Ti3WAl2 (P-3m1)

Ti3WAl2 was modelled from Ti3MoAl2 (P-3m1; itself a constructed crystal) by replacing Mo by W.

r2SCAN: meta-GGA DFT (our DFT code), gave the structure
PBEsol: plane-wave DFT (our DFT code), relaxed for itself
RPA@r2SCAN: random-phase approximation (VASP), at the r2SCAN geometry
PET-MAD-S 1.6: machine-learned potential, relaxed for itself

Computing times, on virtual CPUs of a shared AMD EPYC server
Method | k-points | One run
r2SCAN (our DFT code) | 9×9×7 | 28 s on 1 CPU
r2SCAN (VASP) | 9×9×7 | not given
PBEsol (our DFT code) | 9×9×7 | 18 s on 1 CPU
MS-PBEl (VASP) | 9×9×7 | not given
r2SCAN+SOC (our DFT code) | 9×9×7 | 65 s on 1 CPU
HSE06 (our DFT code) | 7×7×6 | 71 s on 2 CPUs
RPA@r2SCAN (VASP) | n/a | not given
PET-MAD-S 1.6 | n/a | under 1 s on 1 CPU
One run is the wall time to compute the 6-atom cell from scratch, at fixed geometry with those k-points, plus any analysis of its bands, orbitals and charges, which differs between methods. The RPA's time for a cell covers about twenty starts of its program, on the primitive cell and several k-meshes, which count as one run.

The RPA's numerical error is about 5 meV per atom in a crystal with a clear gap and 15 in one without, or at times three times that, so it doesn't resolve smaller differences. The density of states is a broadened average over interpolated bands, and can be 20% or more from the value at the Fermi level itself.

Property | r2SCAN | PBEsol | RPA@r2SCAN | PET-MAD-S 1.6
Formation energy (eV/atom) | −0.385 | −0.348 | −0.336 | −0.330
Volume per atom (Å³) | 15.93 | 15.64 | n/a | 15.90
Bulk modulus (GPa) | n/a | 152 | n/a | 139
Density of states at E_F (states/eV per atom) | 0.37 | 0.42 | n/a | n/a
Shear modulus (GPa) | n/a | 77 | n/a | 63
Debye temperature from elasticity (K) | n/a | 447 | n/a | 407
Highest phonon at Γ (cm⁻¹) | 381 | 377 | n/a | 374

It has no band gap in r2SCAN, and the states at the Fermi level are mainly Ti d. The force field EAM disagrees on the volume per atom, giving 17.71 Å³.

At 0 K, r2SCAN finds no imaginary vibration at the zone centre.

{"space_group": "P-3m1 (No. 164)", "abc_angstrom": [4.476, 4.476, 5.509], "angles": [90, 90, 120], "sites": [["Al", "2d", 0.6667, 0.3333, 0.1988], ["Ti", "1a", 0, 0, 0], ["Ti", "2d", 0.3333, 0.6667, 0.3194], ["W", "1b", 0, 0, 0.5]]}